Relaxed surfaces of ZnMo2O4 (Fd-3m)

Miller indices refer to the conventional cell with roughly a = 8.8 Å. A slab's termination, or an adsorbate's site, needn't be the most stable one. Unless it was free, the lattice is the bulk crystal's, which may come from another functional.

A (100) slab (32 Mo, 64 O and 16 Zn atoms), relaxed in r2SCAN+U:
112
Lattice="8.7235 0 0 0 8.7235 0 0 0 32.2646" pbc="T T F"
Zn 7.635 1.092 8.159
O 4.36 0.049 8.339
O 2.183 2.132 8.339
O 8.64 4.364 8.337
O 6.626 6.54 8.338
Mo 2.338 0.055 8.452
Mo 4.205 2.125 8.452
O 6.4 2.324 8.456
O 4.478 4.194 8.543
Mo 6.554 4.525 8.453
Mo 8.712 6.379 8.454
O 2.064 6.71 8.544
O 0.143 8.58 8.456
Zn 1.118 3.313 9.429
Zn 5.425 7.591 9.429
O 4.356 2.228 10.519
O 6.532 4.311 10.513
O 0.009 6.593 10.513
O 2.185 8.677 10.519
Mo 6.473 2.189 10.64
Mo 4.378 4.395 10.586
Mo 2.164 6.51 10.587
Mo 0.069 8.715 10.641
O 6.64 0.05 10.651
O 8.626 2.131 10.65
O 2.238 4.378 10.691
O 4.304 6.527 10.691
Zn 3.271 1.091 11.734
Zn 7.633 5.452 11.72
O 8.673 0.01 12.749
O 6.592 2.172 12.749
Mo 6.522 0.031 12.801
Mo 0.019 2.15 12.801
Mo 2.152 4.39 12.817
O 4.291 4.389 12.769
O 2.251 6.516 12.769
Mo 4.39 6.515 12.818
O 2.151 2.234 12.89
O 0.008 4.293 12.879
O 6.534 6.612 12.879
O 4.39 8.671 12.89
Zn 5.435 3.286 13.936
Zn 1.107 7.619 13.937
O 0.019 2.238 14.938
O 6.523 8.667 14.938
Mo 4.388 0.026 15.031
Mo 2.155 2.156 15.031
O 2.16 4.3 14.964
Mo 0.026 4.384 15.019
Mo 6.516 6.521 15.019
O 4.382 6.605 14.965
O 2.242 0.02 15.109
O 4.3 2.162 15.109
O 6.604 4.385 15.097
O 8.662 6.519 15.098
Zn 7.633 1.09 16.127
Zn 3.271 5.452 16.137
Mo 2.155 0.022 17.246
O 4.301 0.024 17.167
O 2.242 2.158 17.167
Mo 4.388 2.159 17.245
Mo 6.517 4.388 17.233
O 8.662 4.382 17.156
Mo 0.026 6.517 17.234
O 6.604 6.523 17.156
O 6.522 2.244 17.3
O 4.381 4.305 17.326
O 2.162 6.599 17.326
O 0.02 8.661 17.3
Zn 1.074 3.258 18.328
Zn 5.47 7.648 18.329
Mo 0.029 0.028 19.448
O 4.37 2.25 19.385
Mo 6.515 2.153 19.447
O 6.514 4.309 19.374
O 0.03 6.596 19.375
O 2.173 8.655 19.386
O 6.614 0.028 19.496
O 8.653 2.154 19.495
O 2.231 4.371 19.515
Mo 4.382 4.393 19.463
Mo 2.161 6.512 19.463
O 4.313 6.534 19.516
Zn 3.272 1.09 20.544
Zn 7.633 5.452 20.53
O 8.667 0.016 21.574
O 6.6 2.165 21.573
Mo 2.112 4.353 21.624
O 4.265 4.411 21.614
O 2.279 6.493 21.614
Mo 4.432 6.551 21.624
Mo 6.526 0.034 21.679
Mo 0.017 2.148 21.678
O 8.719 4.315 21.746
O 6.548 6.59 21.745
O 2.172 2.231 21.751
O 4.372 8.673 21.752
Zn 5.479 3.229 22.836
Zn 1.063 7.675 22.836
O 0.117 2.348 23.721
O 6.426 8.556 23.722
Mo 4.35 0.163 23.811
Mo 2.193 2.017 23.811
O 2.038 4.218 23.809
Mo 8.566 4.417 23.813
Mo 6.699 6.487 23.813
O 4.504 6.686 23.809
O 2.264 0.002 23.927
O 4.278 2.178 23.926
O 6.544 4.411 23.926
O 8.722 6.493 23.926
Zn 3.269 5.454 24.106

A (221) slab (32 Mo, 64 O and 16 Zn atoms, net moment 4 μB), relaxed in r2SCAN+U with the first 45 atoms held:
112
Lattice="6.1684 0 0 0 18.7295 0 0 0 27.2438" pbc="T T F"
O 0.029 5.159 11.323
Mo 4.626 9.916 11.329
O 3.055 5.296 11.371
Zn 3.084 1.607 11.658
O 1.486 2.729 12.019
Mo 3.121 7.333 12.022
O 1.486 11.938 12.026
O 4.682 11.957 11.971
Mo 3.048 16.698 12.022
O 4.682 2.71 12.073
Zn 3.084 13.059 12.386
Mo 4.626 4.75 12.716
O 3.055 9.371 12.673
O 0.029 9.507 12.721
O 6.139 0.106 12.827
Mo 1.542 4.726 12.785
O 3.113 18.698 12.779
Zn 0 15.146 13.114
O 1.598 6.767 13.427
Mo 0.037 2.143 13.478
O 4.57 6.748 13.482
Mo 6.132 11.508 13.478
O 1.598 16.249 13.53
O 4.57 16.268 13.475
Zn 0 7.869 13.842
O 6.139 4.18 14.13
O 3.113 4.317 14.177
O 0.029 13.508 14.236
Mo 1.542 18.289 14.172
Mo 4.626 18.265 14.241
O 3.055 13.645 14.283
Zn 3.084 9.956 14.57
O 1.486 1.557 14.938
O 4.682 1.576 14.883
Mo 3.048 6.317 14.934
O 1.486 11.078 14.931
Mo 3.121 15.682 14.934
O 4.682 11.059 14.986
Zn 3.084 2.679 15.298
Mo 4.626 13.099 15.628
O 3.055 17.72 15.586
O 0.029 17.856 15.633
O 3.113 8.318 15.692
O 6.139 8.455 15.739
Mo 1.542 13.075 15.697
O 4.629 18.304 7.795
O 1.701 18.363 7.822
Zn 0.105 17.435 7.931
Mo 1.705 1.668 8.412
O 3.017 6.259 8.353
Mo 4.556 1.543 8.472
O 6.12 15.621 8.601
O 3.086 15.547 8.666
O 1.418 3.528 9.094
O 4.586 3.511 9.132
Mo 3.095 7.909 9.076
Mo 3.141 17.644 9.092
Zn 3.188 11.987 9.26
O 4.748 13.062 9.335
Zn 3.022 4.591 9.383
O 1.57 12.951 9.361
O 3.088 0.935 9.786
O 6.073 1.157 9.815
O 3.13 10.175 9.817
Mo 4.651 15.137 9.752
Mo 1.507 15.02 9.902
O 6.135 10.545 10.03
Mo 6.096 3.171 10.492
O 4.609 7.907 10.544
Mo 0.043 12.522 10.499
O 1.568 17.08 10.535
Zn 0.044 6.887 10.625
O 1.631 7.933 10.582
O 4.597 17.063 10.602
Zn 6.167 18.234 10.929
O 6.049 14.54 11.228
O 3.161 14.684 11.249
Mo 1.554 9.955 11.25
Zn 0.009 4.797 15.991
Mo 6.121 1.119 16.373
O 1.578 5.895 16.446
O 4.585 5.911 16.364
Mo 0.068 10.503 16.388
O 1.655 15.09 16.38
O 4.581 15.102 16.398
Zn 0.039 16.186 16.757
O 6.13 12.487 16.934
O 0.05 3.112 17.131
Mo 1.551 7.941 17.109
Mo 4.629 7.872 17.148
O 3.12 12.814 17.137
O 3.065 3.243 17.213
Zn 3.043 18.343 17.467
Zn 3.104 11.035 17.705
O 1.56 9.964 17.844
O 1.443 0.704 17.851
O 4.65 0.676 17.88
Mo 3.146 5.299 17.877
O 4.706 9.948 17.86
Mo 3.111 15.149 17.871
O 3.054 7.331 18.384
Mo 4.692 2.756 18.538
O 0.042 7.516 18.637
O 6.133 16.667 18.6
O 3.04 16.817 18.632
Mo 1.499 2.713 18.65
Mo 6.157 18.48 18.992
O 1.687 4.648 19.231
O 4.675 4.707 19.177
Zn 0.111 5.643 19.175
Mo 5.969 9.42 19.387
O 6.165 1.923 19.722

A (221) slab (32 Mo, 64 O and 16 Zn atoms), relaxed in r2SCAN+U:
112
Lattice="6.1684 0 0 0 18.7295 0 0 0 26.2869" pbc="T T F"
O 3.862 12.666 7.317
O 3.967 3.385 7.672
Mo 4.373 8.381 7.989
O 2.717 9.555 8.089
O 5.523 9.902 8.103
Mo 4.017 14.315 8.091
O 5.682 0.718 8.218
Zn 4.137 18.348 8.244
O 2.56 0.654 8.268
Mo 3.958 5.393 8.399
Zn 3.882 11.1 8.398
O 0.17 7.444 8.695
Mo 5.481 2.613 8.814
O 4.067 16.53 8.813
Mo 2.482 2.585 8.885
O 0.907 16.809 9.05
O 3.451 7.163 9.182
Mo 0.965 9.299 9.296
O 2.369 4.729 9.488
O 5.559 14.216 9.524
Mo 1.007 0.087 9.555
O 5.425 4.665 9.561
Zn 0.995 13.178 9.631
O 2.571 14.263 9.596
Zn 0.802 6.018 9.824
O 0.88 2.132 10.229
O 0.99 11.398 10.219
O 4 2.324 10.313
O 3.971 11.639 10.347
Mo 5.561 16.227 10.319
Mo 2.503 16.295 10.272
Zn 4.028 7.993 10.884
Mo 3.891 4.309 11.037
O 2.371 9.032 11.01
O 5.666 9.062 10.996
Mo 4.078 13.656 11.033
O 5.589 18.267 10.996
O 2.429 18.261 11.089
Zn 4.015 0.625 11.471
Mo 2.458 11.012 11.725
Mo 5.565 11.057 11.653
O 4.001 15.658 11.703
O 0.97 15.849 11.726
O 4.024 6.279 11.826
O 0.854 6.408 11.804
Zn 0.884 2.725 12.106
O 5.432 3.855 12.446
Mo 0.936 8.447 12.446
O 2.522 13.084 12.37
O 2.476 3.844 12.55
O 5.525 13.063 12.454
Mo 0.891 17.841 12.504
Zn 0.945 14.214 12.854
O 0.894 10.484 13.084
O 4.041 10.626 13.122
Mo 5.515 5.844 13.243
Mo 2.432 5.893 13.169
O 0.958 1.11 13.29
O 3.979 1.253 13.329
Zn 4.03 16.251 13.559
O 5.56 7.892 13.863
Mo 3.974 12.625 13.909
Mo 4.02 3.289 13.967
O 2.347 7.881 13.968
O 2.442 17.403 13.959
O 5.608 17.382 14.043
Zn 3.968 9.011 14.307
O 3.938 5.328 14.609
O 0.939 5.457 14.586
Mo 5.543 0.723 14.687
O 4.054 14.616 14.687
O 0.917 14.807 14.71
Mo 2.482 0.68 14.759
Zn 0.929 11.112 14.942
O 5.512 12.204 15.324
O 2.582 2.674 15.418
O 5.456 2.704 15.402
Mo 0.806 7.426 15.375
O 2.503 12.198 15.417
Mo 0.995 16.809 15.38
Zn 0.944 3.743 15.528
O 0.889 0.097 16.065
O 0.914 9.411 16.1
Mo 2.477 14.238 16.094
Mo 5.587 14.171 16.142
O 4.075 0.338 16.193
O 3.963 9.604 16.184
Zn 3.885 5.718 16.588
O 5.656 16.203 16.817
Zn 4.08 17.287 16.781
O 5.453 7.007 16.925
O 2.34 7.07 16.852
Mo 4.09 11.649 16.858
O 2.475 16.249 16.889
Mo 4.051 2.437 17.116
O 0.369 4.573 17.231
O 3.991 13.656 17.363
Mo 5.566 9.152 17.528
Mo 2.395 9.123 17.598
O 0.983 13.935 17.6
O 3.257 4.291 17.717
Zn 0.802 0.635 18.014
Mo 0.873 6.343 18.015
O 5.643 11.082 18.146
O 2.596 11.017 18.196
Zn 1.051 12.118 18.169
O 2.443 1.833 18.311
O 5.804 2.179 18.322
Mo 0.933 16.151 18.322
Mo 1.291 3.353 18.421
O 0.881 8.352 18.742
O 0.781 17.8 19.096

A (110) slab (32 Mo, 64 O and 16 Zn atoms, net moment 8 μB), relaxed in r2SCAN+U:
112
Lattice="8.8423 0 0 0 12.3368 0 0 0 26.9168" pbc="T T F"
Mo 0.2 9.748 7.07
Mo 4.221 11.842 7.07
O 6.536 3.041 7.428
O 6.728 6.212 7.428
O 7.041 9.302 7.383
O 6.222 12.287 7.383
Mo 6.582 1.591 8.617
Mo 6.682 7.662 8.617
Mo 6.632 4.626 8.662
O 4.462 10.788 8.842
Mo 6.632 10.795 8.825
O 8.802 10.802 8.842
O 4.549 1.434 8.896
O 8.559 1.544 8.949
O 4.704 7.709 8.949
O 8.715 7.819 8.896
O 4.663 4.616 9.016
O 8.601 4.637 9.016
Zn 0.875 0.108 9.216
Zn 3.546 9.144 9.216
Zn 3.706 3.046 9.382
Zn 0.715 6.206 9.382
O 6.692 3.086 10.212
O 6.572 6.166 10.212
O 6.553 0.03 10.276
O 6.71 9.223 10.276
Mo 8.795 3.068 10.365
Mo 4.469 6.185 10.365
Mo 8.803 9.292 10.377
Mo 4.461 12.298 10.377
O 2.298 0.03 10.479
O 2.137 3.034 10.481
O 2.284 6.218 10.481
O 2.123 9.223 10.479
Zn 5.564 3.129 11.847
Zn 7.7 6.123 11.847
O 0.092 1.541 11.908
O 4.366 1.516 11.866
Mo 2.211 4.626 11.923
O 0.055 7.737 11.866
O 4.329 7.712 11.908
Zn 5.554 9.27 11.877
Mo 2.211 10.795 11.94
Zn 7.709 12.319 11.877
Mo 2.222 1.533 12.012
O 0.078 4.547 11.952
O 4.343 4.706 11.952
Mo 2.199 7.719 12.012
O 0.077 10.737 11.965
O 4.344 10.853 11.965
O 2.133 3.112 13.434
O 2.288 6.14 13.434
Mo 4.426 0.064 13.458
Mo 0.005 3.02 13.458
O 6.714 3.12 13.46
O 6.549 6.132 13.46
Mo 4.417 6.233 13.458
Mo 8.838 9.188 13.458
O 2.128 9.289 13.457
O 6.709 9.281 13.483
O 2.293 12.301 13.457
O 6.555 12.309 13.483
Mo 6.643 1.551 14.905
Mo 6.621 7.702 14.905
O 4.514 1.543 15.009
Zn 3.288 3.102 15.04
Mo 6.632 4.626 14.977
O 8.765 4.568 14.952
O 4.498 4.684 14.952
Zn 1.133 6.151 15.04
O 8.75 7.71 15.009
O 8.765 10.715 14.965
Mo 6.632 10.795 14.994
O 4.499 10.874 14.965
O 8.787 1.568 15.051
O 4.476 7.684 15.051
Zn 3.279 9.298 15.07
Zn 1.143 12.292 15.07
O 6.559 0.05 16.435
O 6.719 3.054 16.438
O 6.544 6.198 16.438
O 6.705 9.203 16.435
Mo 0.04 3.123 16.54
Mo 4.381 6.129 16.54
Mo 4.374 0.016 16.552
O 2.132 3.054 16.641
O 2.289 6.198 16.641
Mo 0.048 9.236 16.552
O 2.151 9.255 16.704
O 2.271 12.335 16.704
Zn 8.127 0.038 17.534
Zn 5.136 9.215 17.534
Zn 5.296 2.976 17.701
Zn 7.967 6.277 17.701
O 0.241 10.805 17.901
O 4.18 10.784 17.901
O 4.138 1.54 17.968
O 0.128 1.651 18.02
O 4.293 7.602 18.02
O 0.283 7.712 17.968
O 0.041 4.633 18.075
Mo 2.211 4.626 18.091
O 4.38 4.62 18.075
Mo 2.16 1.494 18.299
Mo 2.261 7.759 18.299
Mo 2.211 10.795 18.255
O 2.115 0.043 19.488
O 1.801 3.134 19.533
O 2.62 6.119 19.533
O 2.307 9.209 19.488
Mo 8.643 3.58 19.846
Mo 4.621 5.673 19.846

A (110) slab (16 Mo, 32 O and 8 Zn atoms), relaxed in r2SCAN+U with the first 28 atoms held:
56
Lattice="6.1684 0 0 0 8.8423 0 0 0 25.4675" pbc="T T F"
Mo 3.048 0 10.43
Mo 0.037 4.421 10.43
O 6.139 6.559 10.374
O 3.113 6.704 10.374
O 3.113 2.138 10.486
O 6.139 2.283 10.486
O 4.57 0.072 11.943
Mo 1.542 2.211 11.936
O 4.682 4.349 11.943
O 1.598 0.072 12.001
Mo 4.626 2.211 12.009
O 1.486 4.349 12.001
Zn 3.084 5.526 11.972
Zn 0 7.737 11.972
Mo 3.121 0 13.515
O 3.055 2.138 13.458
O 0.029 2.283 13.458
Mo 6.132 4.421 13.515
O 0.029 6.559 13.571
O 3.055 6.704 13.571
O 1.486 4.493 15.028
Mo 4.626 6.632 15.02
O 1.598 8.77 15.028
Zn 0 1.105 15.057
Zn 3.084 3.316 15.057
O 4.682 4.493 15.086
Mo 1.542 6.632 15.093
O 4.57 8.77 15.086
O 6.161 2.129 7.305
O 3.091 2.292 7.305
Mo 3.079 0.459 7.521
Mo 0.005 3.962 7.521
O 6.123 6.263 7.605
O 3.13 7 7.605
Mo 4.626 6.632 8.73
Zn 6.142 1.083 8.893
Zn 3.111 3.338 8.893
O 1.512 4.484 8.883
O 4.7 4.519 8.9
Mo 1.542 6.632 8.928
O 4.552 8.745 8.9
O 1.573 8.78 8.883
O 6.132 6.573 16.541
O 3.121 6.691 16.541
O 3.063 2.139 16.675
O 0.021 2.282 16.675
Mo 0.06 4.437 16.672
Mo 3.024 8.826 16.672
Zn 3.18 5.184 17.733
Zn 6.073 8.08 17.733
Mo 1.542 2.211 18.031
O 1.511 0.126 18.1
O 4.485 0.132 18.136
O 1.573 4.295 18.1
O 4.768 4.289 18.136
Mo 4.626 2.211 18.226
